Relaxed structures: amorphous SiO2/HfO2 with an oxide layer of 75% Ho and 25% Dy

Each slab has the added oxide between SiO2 below and HfO2 above. Learned potentials melted, quenched and relaxed it. DFT then relaxed only its middle, for up to 12 steps.

A slab (Dy2Hf24Ho6O108Si24), relaxed in r2SCAN:
164
Lattice="10.5 0 0 0 10.5 0 0 0 29" pbc="T T F"
O 3.771 7.743 5.254
O 9.585 5.311 5.357
O 9.933 0.17 5.532
O 9.465 2.635 5.48
O 1.26 6.575 5.531
O 5.697 9.625 5.534
O 1.648 9.165 5.631
O 7.476 1.032 5.894
Si 2.315 7.725 5.95
O 9.752 8.157 5.91
O 6.062 6.858 6.025
Si 5.131 8.196 6.041
Si 10.224 6.617 6.095
Si 9.016 1.282 6.248
O 4.958 1.707 6.231
Si 0.182 9.459 6.247
Si 9.757 3.975 6.285
Si 6.038 0.501 6.357
O 5.662 4.224 6.599
O 0.708 3.971 7.002
Si 4.71 3.021 7.169
O 3.136 3.356 7.197
Si 5.891 5.716 7.199
O 8.655 4.036 7.474
O 2.402 7.455 7.56
O 4.741 8.423 7.611
O 9.818 6.382 7.667
O 0.458 9.829 7.823
O 6.136 0.165 7.917
O 9.345 1.273 7.869
Si 1.774 3.389 8.068
O 4.539 5.926 8.09
O 7.151 5.95 8.188
Si 8.667 5.42 8.308
Si 3.788 7.325 8.367
O 1.317 1.88 8.498
Si 0.189 0.711 8.657
O 5.104 2.772 8.713
O 1.595 4.402 9.327
Si 6.428 0.092 9.486
O 9.328 5.087 9.786
O 7.844 9.903 9.793
O 3.543 7.339 9.972
O 5.106 9.881 10.062
O 10.326 0.325 10.167
Si 5.31 2.678 10.277
O 6.467 1.481 10.381
Si 0.294 4.475 10.386
Si 9.059 10.02 10.881
O 0.23 3.022 11.008
O 6.231 3.806 10.993
O 3.994 2.345 11.076
O 9.477 8.591 11.366
O 0.586 5.626 11.501
Si 3.907 7.032 11.547
Si 4.535 9.743 11.556
O 2.996 10.16 11.705
Dy 1.958 1.872 11.761
O 4.584 5.605 11.869
O 4.891 8.225 12.001
O 8.479 0.447 12.144
O 7.219 6.011 12.085
Si 6.057 4.95 12.218
Dy 9.217 6.675 12.219
O 2.64 7.216 12.543
O 5.513 0.024 12.639
O 0.436 0.528 12.793
Ho 6.841 2.068 12.757
O 2.08 3.795 13.184
Si 9.499 0.911 13.417
Hf 1.475 5.753 13.407
Ho 1.786 9.389 13.435
O 6.136 3.95 13.49
O 8.906 2.45 13.627
O 0.392 7.69 13.639
O 2.531 1.381 13.946
O 10.041 5.466 14.028
Si 5.455 10.177 14.266
Si 2.414 2.859 14.507
O 6.016 1.143 14.694
O 3.971 9.676 14.692
O 9.28 0.189 14.803
O 6.504 9.074 14.809
O 6.912 6.417 15.14
O 3.713 3.454 15.281
Ho 9.609 3.771 15.398
O 1.793 5.995 15.449
O 1.263 3.235 15.629
Si 7.27 7.913 15.629
O 1.362 9.056 15.623
Hf 0.111 7.32 15.652
O 8.819 8.28 15.733
Ho 5.303 2.326 16.369
Hf 3.016 9.642 16.541
O 9.646 5.675 16.731
Hf 2.682 4.512 16.836
Ho 8.829 0.315 16.86
O 4.273 5.652 16.932
Hf 6.155 5.695 16.878
O 9.439 2.375 17.005
O 3.873 0.845 17.087
O 6.74 3.798 17.162
O 6.745 7.745 17.21
O 3.944 8.237 17.41
O 6.833 1.1 17.546
O 0.279 7.795 17.742
O 3.737 3.173 17.95
O 1.25 4.583 18.289
O 10.334 0.247 18.466
Hf 10.293 5.881 18.57
O 2.307 9.932 18.665
O 6.866 5.683 18.822
O 7.958 9.529 18.788
Ho 10.476 2.51 18.908
Hf 3.642 1.507 19.042
Hf 7.282 3.711 19.203
O 9.142 4.385 19.203
Hf 7.232 7.704 19.197
Hf 0.449 9.073 19.247
Hf 3.697 8.536 19.342
Hf 6.813 0.523 19.397
O 4.926 10.276 19.46
O 1.908 1.964 19.811
O 8.425 1.982 19.761
O 5.59 2.285 19.752
O 9.134 7.294 19.781
O 1.911 7.603 19.833
O 5.372 7.541 19.868
O 0.131 3.536 21.448
O 3.636 3.535 21.442
O 7.135 3.536 21.445
O 0.136 8.787 21.458
O 3.638 8.788 21.458
O 7.139 8.79 21.459
O 0.135 1.009 21.645
O 3.635 1.008 21.645
O 0.137 6.261 21.646
O 3.637 6.261 21.641
O 7.136 6.263 21.646
O 7.135 1.009 21.652
Hf 1.885 2.125 21.928
Hf 5.385 2.124 21.93
Hf 8.884 2.127 21.934
Hf 1.887 7.378 21.939
Hf 5.386 7.379 21.938
Hf 8.887 7.379 21.94
Hf 0.135 4.789 23.032
Hf 3.635 4.788 23.026
Hf 7.134 4.788 23.03
Hf 0.135 10.043 23.041
Hf 3.635 10.042 23.041
Hf 7.136 10.041 23.045
O 1.887 3.497 23.397
O 5.384 3.494 23.399
O 8.882 3.496 23.405
O 1.885 8.749 23.412
O 5.387 8.746 23.414
O 8.888 8.748 23.415
O 1.885 0.692 23.462
O 5.382 0.69 23.466
O 8.886 0.691 23.466
O 1.887 5.937 23.46
O 5.383 5.935 23.459
O 8.885 5.936 23.46

A slab (Dy2Hf24Ho6O108Si24), relaxed in r2SCAN:
164
Lattice="10.5 0 0 0 10.5 0 0 0 29" pbc="T T F"
O 0.125 0.099 5.155
O 0.422 7.996 5.212
O 2.744 9.601 5.362
O 8.546 9.056 5.458
O 8.246 1.367 5.579
Si 1.164 9.407 5.62
O 8.871 6.288 5.722
O 7.656 3.997 5.763
Si 9.131 0.048 5.861
Si 9.46 7.758 5.942
O 4.395 0.877 6.311
O 6.388 6.367 6.299
O 4.925 8.612 6.376
Si 7.702 5.45 6.498
Si 3.871 9.848 6.546
Si 7.792 2.586 6.569
O 3.899 6.18 7.019
O 3.931 3.467 7.123
Si 5.206 7.167 7.059
O 6.352 2.299 7.222
O 1.158 9.436 7.232
Si 4.771 2.083 7.355
O 9.299 10.493 7.491
O 9.624 7.905 7.578
O 8.867 2.793 7.78
Si 3.706 4.853 7.955
Si 10.282 9.322 8.038
O 7.91 5.144 8.103
O 3.472 9.816 8.134
O 5.641 7.363 8.624
O 2.251 5.004 8.653
O 4.45 1.598 8.868
Si 8.786 3.986 8.891
O 4.801 4.975 9.172
O 10.244 4.523 9.281
Si 4.053 0.104 9.406
O 0.168 9.457 9.607
O 1.664 2.677 9.689
Si 1.281 4.263 9.711
Si 5.177 6.429 9.863
O 5.316 9.9 10.119
O 7.988 3.604 10.233
O 2.885 0.442 10.475
O 3.841 7.012 10.608
Si 2.598 1.998 10.851
O 6.382 6.396 10.894
O 3.891 2.886 11.158
O 1.283 4.814 11.235
Si 0.477 9.172 11.186
Ho 6.103 2.852 11.434
O 1.925 8.482 11.481
O 9.785 8.174 11.622
Si 5.792 9.802 11.704
O 7.164 8.919 11.837
Si 3.358 7.865 11.924
Ho 9.45 4.396 12.021
O 5.143 4.752 12.107
O 9.714 2.321 12.169
O 0.361 10.452 12.152
O 5.959 0.792 12.273
O 1.833 2.107 12.263
Si 6.541 5.652 12.389
O 8.179 6.381 12.353
Si 8.389 7.99 12.399
O 4.534 8.94 12.39
Ho 3.082 4.633 12.485
O 7.343 4.169 12.717
Si 0.409 1.467 12.756
O 3.266 6.851 13.193
O 6.191 6.264 13.893
O 8.611 8.366 13.957
O 9.588 4.405 14.185
O 0.569 1.509 14.367
O 2.757 3.862 14.467
O 5.594 3.437 14.795
Dy 7.516 4.573 14.943
Dy 4.619 7.308 15.018
Si 4.122 3.727 15.388
Si 7.894 8.133 15.396
O 6.37 8.737 15.383
Ho 0.543 3.823 15.542
O 0.803 6.045 15.653
O 3.822 9.353 15.763
Ho 5.372 0.316 15.902
O 8.047 6.564 15.949
Ho 10.439 0.258 15.962
O 4.108 5.292 16.067
O 1.11 8.861 16.131
O 3.865 2.288 16.182
O 9.258 2.251 16.15
O 8.775 9.208 16.286
Si 0.779 7.327 16.54
O 1.749 0.633 17.529
O 7.33 4.157 17.528
O 6.922 0.397 17.576
O 2.043 7.253 17.649
Hf 2.956 9.258 17.561
O 1.99 3.934 17.668
O 10.077 7.309 17.718
O 4.5 7.483 17.725
O 9.851 4.214 17.785
O 4.318 0.379 17.851
Hf 8.577 2.487 17.978
O 9.623 0.54 18.054
Hf 3.192 2.239 18.132
O 4.496 3.907 18.147
Hf 3.389 5.645 18.078
Hf 8.411 5.879 18.075
O 7.374 7.662 18.107
Hf 8.292 9.436 18.304
O 1.69 9.236 19.305
Hf 0.626 0.495 19.392
Hf 5.717 0.496 19.377
O 6.976 2.25 19.377
Hf 0.649 4.027 19.359
Hf 5.978 4.001 19.413
Hf 5.752 7.604 19.381
O 7.004 5.731 19.548
Hf 0.693 7.43 19.478
O 1.718 2.23 19.598
O 1.817 5.713 19.581
O 4.417 2.122 19.847
O 9.706 2.415 19.761
O 9.71 5.842 19.813
O 4.489 5.854 19.807
O 4.425 9.223 19.805
O 9.706 9.172 19.826
O 6.93 9.418 19.779
O 0.344 0.518 21.497
O 5.591 0.517 21.485
O 0.343 4.02 21.498
O 5.591 4.024 21.49
O 0.344 7.515 21.497
O 5.591 7.516 21.487
O 3.064 0.517 21.683
O 8.316 0.518 21.687
O 3.062 4.02 21.677
O 8.317 4.019 21.687
O 3.061 7.514 21.683
O 8.315 7.518 21.69
Hf 4.181 2.269 21.965
Hf 9.434 2.268 21.978
Hf 4.182 5.768 21.97
Hf 9.434 5.77 21.981
Hf 4.179 9.266 21.967
Hf 9.431 9.268 21.979
Hf 1.599 0.516 23.078
Hf 6.842 0.517 23.072
Hf 1.599 4.017 23.079
Hf 6.845 4.018 23.075
Hf 1.597 7.515 23.081
Hf 6.841 7.517 23.076
O 5.549 2.269 23.439
O 5.547 5.777 23.448
O 5.548 9.269 23.44
O 0.303 2.268 23.452
O 2.746 2.27 23.494
O 7.99 2.268 23.499
O 0.301 5.773 23.458
O 2.746 5.763 23.501
O 7.989 5.766 23.503
O 0.304 9.269 23.451
O 2.747 9.264 23.5
O 7.99 9.268 23.503

A slab (Dy2Hf24Ho6O108Si24), relaxed in r2SCAN:
164
Lattice="10.5 0 0 0 10.5 0 0 0 29" pbc="T T F"
O 7.008 1.477 5.165
O 7.602 4.289 5.198
O 7.91 9.407 5.251
O 3.692 1.853 5.366
O 8.846 6.849 5.424
O 3.615 4.779 5.466
O 2.352 7.379 5.541
O 5.194 10.15 5.569
O 0.074 8.82 5.774
Si 6.789 10.482 5.81
Si 7.038 2.917 5.935
O 2.514 9.981 5.868
Si 9.007 8.393 5.977
Si 3.836 0.393 6.12
Si 3.943 3.288 6.12
Si 7.943 5.652 6.071
Si 2.973 6.073 6.288
Si 1.629 8.667 6.262
O 6.534 6.389 6.383
O 5.534 3.272 6.476
O 1.665 5.462 7.04
O 8.116 2.613 7.101
O 2.869 3.189 7.35
O 4.109 6.675 7.294
O 8.678 5.124 7.435
O 6.96 10.434 7.431
O 8.649 8.45 7.575
O 3.984 0.674 7.725
O 0.127 3.354 7.653
Si 5.672 6.67 7.714
Si 1.584 4.051 7.818
Si 9.042 3.619 7.949
O 1.655 8.47 7.888
O 6.181 8.06 8.41
Si 7.398 9.168 8.351
O 5.913 5.393 8.682
Si 4.272 10.472 9.159
O 3.662 9.012 9.31
O 1.825 4.344 9.401
Si 2.152 8.398 9.396
O 8.79 3.355 9.515
O 7.872 9.761 9.713
O 2.151 6.905 9.95
Si 6.347 5.437 10.246
O 10.287 5.678 10.283
O 1.326 9.416 10.325
O 4.993 0.47 10.415
Si 1.395 5.532 10.407
O 7.757 6.249 10.386
O 6.487 3.876 10.639
Si 7.875 3.062 10.826
O 7.631 1.509 11.033
O 9.699 8.045 11.019
Si 9.185 6.536 11.098
O 5.25 6.178 11.173
Si 8.122 10.468 11.159
O 9.739 0.075 11.415
Si 0.166 9.258 11.46
O 1.736 5.257 11.927
O 8.54 3.684 12.18
O 7.367 9.601 12.223
O 9.049 6.167 12.68
Ho 5.299 9.708 12.697
Si 5.173 6.071 12.82
O 0.878 8.936 12.874
Si 8.152 4.912 13.232
O 3.961 5.087 13.231
O 6.577 5.33 13.248
Si 2.327 5.156 13.438
O 3.269 10.276 13.434
O 4.973 7.543 13.464
Si 1.738 9.959 13.892
O 0.871 0.775 14.013
O 1.699 3.852 14.148
O 5.903 0.21 14.373
O 2.01 6.428 14.395
Dy 10.195 2.484 14.491
O 8.569 4.398 14.659
O 1.957 9.072 15.255
O 8.291 1.802 15.429
Dy 4.101 0.59 15.525
Ho 3.726 7.536 15.509
Ho 0.236 7.662 15.528
Ho 7.504 10.442 16.022
Ho 7.143 3.473 16.11
O 9.314 9.159 16.148
O 5.174 2.33 16.214
O 4.869 9.217 16.232
O 0.552 2.601 16.343
Ho 1.866 4.393 16.324
O 4.069 5.625 16.311
O 0.096 5.689 16.312
O 0.744 7.712 17.746
O 8.578 3.821 17.801
O 6.141 0.422 17.872
O 3.551 0.576 17.893
O 3.436 7.618 17.93
O 0.739 0.456 17.995
O 8.706 0.57 17.952
O 3.315 3.834 18.021
O 5.976 4.087 17.952
O 5.952 7.442 18.007
O 8.737 7.46 18.142
Hf 10.173 2.233 18.205
Hf 4.811 2.283 18.274
O 0.654 4.106 18.267
Hf 4.753 5.778 18.254
Hf 10.094 5.899 18.296
Hf 4.875 9.228 18.302
Hf 9.987 9.338 18.253
Hf 2.172 0.506 19.499
Hf 7.443 4.002 19.54
Hf 2.154 7.635 19.509
Hf 7.446 0.521 19.561
Hf 2.128 4.011 19.646
Hf 7.353 7.445 19.569
O 1.055 2.216 19.749
O 6.287 2.251 19.688
O 1.05 5.966 19.722
O 6.288 5.713 19.795
O 6.318 9.249 19.768
O 1.02 9.266 19.774
O 3.562 5.748 19.926
O 3.572 2.237 19.999
O 8.841 2.268 19.966
O 8.83 5.62 19.965
O 3.58 9.307 19.952
O 8.837 9.343 19.965
O 2.444 0.518 21.662
O 7.694 0.5 21.661
O 2.445 4.011 21.655
O 7.694 4.001 21.656
O 2.444 7.52 21.659
O 7.694 7.504 21.66
O 4.974 0.509 21.855
O 10.224 0.511 21.857
O 4.973 4.008 21.851
O 10.223 4.008 21.857
O 4.973 7.512 21.853
O 10.222 7.513 21.859
Hf 3.858 2.259 22.14
Hf 9.109 2.258 22.143
Hf 3.862 5.76 22.137
Hf 9.111 5.758 22.142
Hf 3.857 9.261 22.144
Hf 9.107 9.26 22.146
Hf 1.194 0.513 23.249
Hf 6.443 0.504 23.246
Hf 1.199 4.011 23.244
Hf 6.446 4.003 23.241
Hf 1.196 7.514 23.246
Hf 6.445 7.504 23.244
O 2.492 2.267 23.617
O 7.739 2.252 23.614
O 7.743 5.748 23.614
O 2.495 5.764 23.609
O 7.738 9.249 23.62
O 2.49 9.265 23.619
O 0.049 2.263 23.673
O 5.297 2.257 23.668
O 0.054 5.763 23.668
O 5.301 5.757 23.665
O 0.047 9.265 23.675
O 5.296 9.257 23.672

A slab (Dy2Hf24Ho6O108Si24), relaxed in r2SCAN:
164
Lattice="10.5 0 0 0 10.5 0 0 0 29" pbc="T T F"
O 9.705 2.914 5.234
O 0.666 5.363 5.152
O 2.442 7.147 5.521
O 4.953 0.424 5.592
O 10.183 0.298 5.661
O 7.594 1.298 5.672
O 0.193 8.203 5.758
O 2.316 9.972 5.758
Si 9.18 1.547 6.01
Si 10.303 4.247 5.967
O 4.221 5.457 6
Si 0.956 6.766 5.975
O 5.508 2.968 6.128
O 4.506 8.368 6.22
Si 0.749 9.684 6.224
Si 6.073 1.426 6.274
O 6.653 5.391 6.265
Si 3.874 9.891 6.295
O 9.153 5.271 6.426
Si 3.725 6.947 6.457
Si 5.353 4.503 6.645
O 0.578 3.699 7.289
Si 7.882 5.614 7.271
O 9.308 1.839 7.609
O 0.909 6.389 7.574
O 6.154 0.969 7.84
O 7.91 7.113 7.921
O 0.769 9.697 7.857
O 3.804 10.355 7.859
O 3.369 6.848 8.054
O 5.13 4.514 8.266
Si 10.492 2.656 8.384
O 7.689 4.542 8.492
Si 4.909 0.551 8.809
O 1.204 1.643 8.762
Si 2.011 6.292 8.76
O 4.187 2.104 9.141
O 2.658 4.633 9.138
Si 0.739 0.142 9.153
Si 4.043 3.745 9.334
Si 7.745 7.25 9.536
O 9.69 0.284 9.687
O 7.9 8.841 9.748
O 9.975 3.364 9.783
Si 6.548 4.665 9.773
O 6.422 6.332 9.846
O 5.255 10.267 10.134
O 1.776 6.853 10.223
O 1.65 9.955 10.271
O 5.109 4.15 10.521
O 8.801 6.684 10.632
Si 8.847 9.813 10.654
O 7.527 3.804 10.799
Si 9.096 3.513 11.174
O 7.575 0.059 11.438
Si 6.002 10.009 11.535
O 10.006 9.151 11.579
Si 2.462 6.848 11.728
O 4.128 6.576 11.788
O 6.036 8.44 11.825
Si 1.119 9.561 11.77
O 9.207 2.271 12.176
O 9.402 4.822 12.192
Si 8.524 6.233 12.188
O 2.066 8.32 12.246
O 6.888 6.074 12.42
Si 5.571 7.058 12.511
O 1.32 0.271 12.744
O 3.168 2.933 12.677
O 1.893 5.688 12.674
O 5.408 0.299 12.795
Ho 7.531 1.501 13.288
O 9.207 7.094 13.353
Ho 3.795 4.739 13.563
Hf 3.955 1.666 13.85
O 5.818 2.7 13.907
O 8.888 10.402 13.981
O 5.168 7.146 14.053
Dy 0.219 5.657 14.268
Ho 0.377 1.214 14.369
O 10.431 3.349 14.903
O 0.653 7.898 14.865
Hf 9.346 8.822 15.049
O 2.429 1.089 15.093
O 3.917 3.285 15.218
O 7.946 2.407 15.308
O 8.563 5.053 15.343
O 2.794 5.767 15.257
O 7.564 8.078 15.396
Ho 5.558 8.928 15.355
O 5.184 0.645 15.608
Si 9.022 3.545 15.688
O 3.501 8.872 15.884
Hf 5.875 2.632 16.047
O 10.386 10.406 16.067
Hf 2.126 7.464 16.167
O 0.434 5.989 16.499
O 5.783 4.612 16.645
Ho 7.188 6.242 16.597
Ho 3.26 0.345 16.896
Dy 3.526 4.554 17.003
O 9.263 3.415 17.332
O 5.702 7.903 17.394
O 4.272 2.393 17.55
O 9.215 8.486 17.566
O 1.613 8.798 17.724
O 6.863 2.06 17.843
O 1.638 3.824 17.889
O 2.755 6.469 17.989
Hf 10.456 10.06 18.021
Hf 10.462 4.991 18.054
O 8.443 5.886 18.345
O 1.624 0.884 18.396
O 5.003 0.134 18.804
O 9.167 0.721 18.948
Hf 8.534 2.503 19.083
Hf 5.377 8.735 19.124
Hf 5.33 2.1 19.25
Hf 8.942 7.552 19.335
Hf 1.755 2.544 19.382
Hf 1.843 7.608 19.354
O 0.225 6.329 19.487
O 10.406 3.393 19.776
O 7.206 8.584 19.847
O 0.081 8.833 19.839
O 3.599 3.214 19.866
O 6.903 3.299 19.944
O 3.534 8.559 19.888
O 1.789 2.176 21.521
O 5.292 2.174 21.517
O 8.79 2.178 21.516
O 1.797 7.427 21.503
O 5.292 7.425 21.514
O 8.791 7.427 21.507
O 1.797 4.702 21.706
O 5.294 4.701 21.707
O 8.795 4.705 21.704
O 1.795 9.956 21.7
O 5.296 9.953 21.713
O 8.793 9.955 21.707
Hf 0.043 3.59 22.001
Hf 3.545 3.586 22
Hf 7.045 3.588 21.996
Hf 0.044 8.842 21.986
Hf 3.544 8.838 21.992
Hf 7.045 8.839 21.997
Hf 1.793 0.921 23.101
Hf 5.295 0.924 23.102
Hf 8.794 0.926 23.1
Hf 1.797 6.178 23.09
Hf 5.296 6.172 23.097
Hf 8.796 6.177 23.092
O 0.037 2.222 23.478
O 3.544 2.218 23.476
O 7.042 2.219 23.471
O 0.046 5.033 23.52
O 3.547 5.028 23.522
O 7.045 5.026 23.52
O 0.045 7.473 23.457
O 3.539 7.47 23.467
O 7.048 7.467 23.47
O 0.046 10.278 23.518
O 3.541 10.276 23.521
O 7.047 10.276 23.528

A slab (Dy2Hf24Ho6O108Si24), relaxed in r2SCAN:
164
Lattice="10.5 0 0 0 10.5 0 0 0 30" pbc="T T F"
O 9.567 7.525 5.472
O 6.724 8.22 5.45
O 1.742 6.793 5.928
O 4.538 7.1 5.971
Si 8.147 7.855 6.24
Si 0.199 6.823 6.45
Si 5.357 8.448 6.389
O 7.968 3.675 6.62
O 10.166 5.298 6.7
Si 3.17 6.574 6.7
O 4.016 9.436 6.731
O 6.979 1.038 6.913
O 5.403 3.307 6.9
O 3.407 5.007 6.951
O 8.493 9.266 7.022
O 7.877 6.436 7.084
Si 6.842 2.643 7.248
Si 8.683 5.002 7.306
O 6.141 8.973 7.746
Si 7.304 10.127 7.733
Si 4.506 4.257 7.867
O 0.11 7.643 7.852
O 3.148 7.397 8.104
Si 3.329 9.028 8.179
O 1.824 9.548 8.429
O 5.345 5.358 8.78
O 6.963 2.756 8.858
O 3.683 3.305 8.878
O 8.854 4.557 8.879
Si 0.592 8.653 9.016
O 7.638 0.006 9.26
O 9.391 1.949 9.506
O 4.172 9.455 9.495
O 10.077 9.801 9.499
Si 8.35 3.216 9.626
Si 9.027 0.405 9.991
Si 4.904 5.853 10.261
O 0.706 7.612 10.257
Si 3.897 3.224 10.535
O 4.105 7.197 10.556
O 3.75 4.868 10.892
Si 4.618 8.7 10.862
O 6.345 5.907 11.008
O 2.53 2.583 11.114
O 8.296 3.786 11.168
O 6.212 8.527 11.157
O 5.258 2.928 11.303
O 8.615 7.392 11.263
Si 10.216 7.282 11.508
O 8.87 0.303 11.569
Si 7.057 7.26 11.761
O 0.001 5.674 11.853
O 0.105 3.077 12.005
O 3.812 9.214 12.147
O 1.272 0.563 12.163
Si 9.543 4.291 12.175
Si 1.465 2.182 12.277
O 0.275 8.365 12.589
Ho 6.286 4.243 12.904
Dy 2.506 5.263 12.959
Si 8.579 0.11 13.165
O 6.819 6.692 13.236
Si 0.817 9.826 13.159
O 8.746 4.625 13.499
O 7.718 9.333 13.495
O 7.946 1.531 13.614
O 1.952 2.81 13.677
Si 3.578 8.746 13.72
O 4.356 4.702 13.819
O 3.446 7.13 13.852
O 10.051 10.471 13.925
O 2.096 9.423 14.067
O 4.791 9.308 14.598
O 1.565 5.397 14.848
O 6.788 3.472 14.885
Ho 7.108 7.971 15.031
Si 7.778 2.176 15.117
O 9.19 2.827 15.615
Ho 1.011 3.317 15.61
Hf 4.131 5.719 15.637
O 9.015 6.999 15.609
Ho 8.28 4.987 15.724
O 6.061 6.048 15.839
O 7.002 1.171 16.077
Dy 5.114 0.227 16.21
Ho 0.646 6.896 16.207
O 3.255 4.04 16.622
O 2.917 10.182 16.707
O 3.179 7.093 16.772
O 6.363 9.036 16.795
O 0.296 9.287 16.823
O 10.312 4.766 16.86
O 1.059 1.57 16.991
Si 1.377 10.492 17.088
Ho 3.453 8.611 18.29
O 0.801 7.202 18.383
O 5.116 2.515 18.526
O 5.009 10.363 18.509
O 8.299 2.575 18.638
Hf 3.399 3.798 18.582
Hf 9.982 3.828 18.647
O 8.264 5.056 18.561
O 8.595 10.31 18.647
O 5.002 5.048 18.675
Hf 6.803 9.204 18.685
O 1.46 10.072 18.768
O 1.47 4.479 18.858
O 8.295 7.81 18.937
Hf 10.128 8.862 18.977
Hf 6.66 3.69 19.127
O 5.478 7.821 19.294
O 3.009 2.162 19.783
O 10.414 2.171 19.91
O 3.012 7.35 20.02
Hf 4.896 1.077 20.105
Hf 8.513 1.15 20.122
Hf 1.378 6.178 20.073
Hf 4.753 6.276 20.246
Hf 8.546 6.29 20.193
Hf 1.511 0.942 20.259
O 10.043 4.899 20.501
O 6.67 2.325 20.563
O 3.224 4.895 20.635
O 6.699 5.214 20.649
O 10.234 7.462 20.554
O 6.709 10.273 20.558
O 10.184 10.205 20.661
O 3.276 10.312 20.71
O 1.437 0.897 22.303
O 4.949 0.899 22.3
O 8.442 0.904 22.3
O 1.446 6.147 22.295
O 4.941 6.149 22.297
O 8.441 6.152 22.294
O 1.443 3.617 22.491
O 4.942 3.62 22.487
O 8.442 3.625 22.495
O 1.44 8.87 22.492
O 4.942 8.871 22.497
O 8.441 8.875 22.491
Hf 3.192 4.736 22.778
Hf 6.691 4.738 22.777
Hf 10.194 4.736 22.778
Hf 3.191 9.984 22.783
Hf 6.692 9.99 22.785
Hf 10.191 9.99 22.784
Hf 1.441 2.151 23.886
Hf 4.943 2.152 23.882
Hf 8.442 2.152 23.886
Hf 1.44 7.397 23.881
Hf 4.941 7.399 23.884
Hf 8.441 7.402 23.879
O 10.194 6.106 24.249
O 3.194 0.855 24.252
O 6.696 0.857 24.26
O 10.189 0.856 24.261
O 3.193 3.297 24.308
O 6.689 3.3 24.307
O 10.193 3.299 24.309
O 3.192 6.103 24.253
O 6.691 6.106 24.252
O 3.188 8.546 24.311
O 6.692 8.548 24.31
O 10.19 8.547 24.308

A slab (Dy2Hf24Ho6O108Si24), relaxed in r2SCAN:
164
Lattice="10.5 0 0 0 10.5 0 0 0 29" pbc="T T F"
O 8.241 4.316 5.074
O 5.349 4.508 5.206
O 0.232 5.026 5.193
O 10.277 2.437 5.595
O 2.716 5.594 5.607
O 0.695 7.567 5.664
Si 9.689 3.949 5.779
O 0.072 10.287 5.842
Si 6.854 4.629 5.889
O 8.18 1.117 6.036
Si 1.188 6.043 6.011
O 2.595 9.152 6.022
Si 3.985 4.705 6.132
O 5.634 1.477 6.255
Si 0.996 9.025 6.33
Si 9.772 1.103 6.394
O 3.477 3.138 6.371
O 6.851 6.189 6.398
O 5.046 8.304 6.835
Si 7.044 1.832 6.95
O 6.988 3.467 7.04
Si 4.295 1.884 7.068
Si 3.743 9.258 7.172
Si 5.669 6.847 7.338
O 3.729 0.395 7.385
O 9.613 4.097 7.407
O 4.532 5.652 7.383
O 0.929 5.877 7.622
O 0.747 9.041 7.941
O 9.845 1.242 8.045
O 7.288 1.22 8.447
Si 10.188 5.199 8.445
O 4.702 2.615 8.452
O 3.22 8.6 8.565
O 8.946 6.193 8.73
O 6.398 7.083 8.763
Si 1.702 8.643 9.172
Si 8.718 1.035 9.323
Si 7.637 6.452 9.654
O 8.371 9.961 9.688
O 0.221 4.553 9.855
Si 4.067 2.536 9.955
O 2.829 3.639 9.966
O 1.288 7.337 10.042
O 1.656 9.829 10.287
O 3.376 1.184 10.37
O 10.099 1.165 10.405
O 7.458 5.115 10.506
O 7.907 2.053 10.703
O 8.148 7.579 10.709
Si 1.58 4.195 10.768
O 5.949 0.21 10.999
O 5.326 2.845 10.968
Si 8.387 9.128 11.029
Si 0.477 0.064 11.133
O 3.534 7.806 11.31
Ho 4.024 9.912 11.315
Si 6.417 1.685 11.362
Si 2.155 7.06 11.43
Dy 8.891 3.972 11.505
O 2.11 5.449 11.609
O 9.989 9.319 11.603
O 0.727 3.227 11.799
O 1.257 0.695 12.421
O 7.691 9.265 12.461
O 1.391 7.539 12.826
O 9.678 5.663 12.945
O 6.598 1.751 13.026
Si 1.248 2.224 13.013
O 2.757 2.808 13.247
Ho 9.459 7.96 13.454
O 4.549 9.709 13.464
O 7.955 3.982 13.584
Ho 6.791 10.152 14.188
O 0.312 2.329 14.288
Si 8.817 5.235 14.251
O 4.103 6.984 14.361
Hf 6.474 3.078 14.642
O 4.705 3.941 14.628
O 7.914 6.551 14.601
Hf 1.95 6.914 14.631
Si 4.26 8.61 14.614
Si 3.141 3.506 14.681
O 8.593 9.293 14.95
O 2.196 4.837 15.043
O 0.185 7.393 15.202
O 2.765 8.823 15.281
O 5.628 8.677 15.5
O 9.591 4.744 15.589
O 6.521 1.398 15.72
Ho 5.911 6.406 15.749
O 2.735 2.394 15.782
O 7.001 4.383 16.102
Ho 0.656 3.257 16.234
Dy 2.201 0.184 16.596
Ho 9.226 8.307 16.733
O 0.572 9.313 17.139
Hf 8.455 5.064 17.446
O 7.3 6.884 17.449
O 4.086 0.422 17.519
Hf 5.827 1.265 17.607
O 4.807 6.088 17.617
O 0.744 1.453 17.728
O 9.579 3.461 17.892
O 9.93 6.404 17.889
O 5.17 3.127 18.146
O 1.942 3.701 18.277
O 8.848 9.857 18.307
Hf 3.611 4.813 18.552
O 6.043 9.961 18.563
O 2.373 6.296 18.933
Hf 0.316 10.123 18.949
O 2.282 9.947 18.953
O 7.305 1.68 19.057
O 7.341 4.87 19.196
Hf 0.362 2.93 19.277
Hf 6.181 6.75 19.262
Hf 0.56 6.542 19.517
Hf 4.137 10.021 19.51
Hf 6.329 3.216 19.799
Hf 7.625 10.003 19.77
O 7.416 8.088 19.941
O 4.753 8.159 20.014
O 10.464 8.379 20.049
O 10.158 1.227 20.107
O 4.898 1.327 20.125
O 10.411 4.752 20.114
O 4.911 4.894 20.084
O 8.629 3.046 21.717
O 3.38 3.052 21.716
O 3.379 6.547 21.716
O 8.628 6.549 21.716
O 3.378 10.046 21.715
O 8.628 10.048 21.717
O 0.659 3.047 21.912
O 5.908 3.047 21.914
O 0.657 6.543 21.913
O 5.907 6.549 21.911
O 0.655 10.046 21.913
O 5.909 10.048 21.913
Hf 4.796 1.296 22.197
Hf 10.044 1.297 22.199
Hf 4.794 4.798 22.199
Hf 10.044 4.794 22.2
Hf 4.794 8.298 22.198
Hf 10.043 8.294 22.198
Hf 2.132 3.046 23.302
Hf 7.381 3.046 23.303
Hf 2.131 6.544 23.303
Hf 7.38 6.547 23.302
Hf 2.13 10.045 23.3
Hf 7.382 10.047 23.304
O 0.987 1.297 23.726
O 3.428 1.298 23.668
O 6.236 1.296 23.728
O 8.678 1.3 23.674
O 0.985 4.795 23.729
O 3.428 4.8 23.675
O 6.234 4.798 23.726
O 8.675 4.798 23.671
O 0.987 8.295 23.723
O 3.429 8.296 23.673
O 6.237 8.299 23.725
O 8.679 8.297 23.675
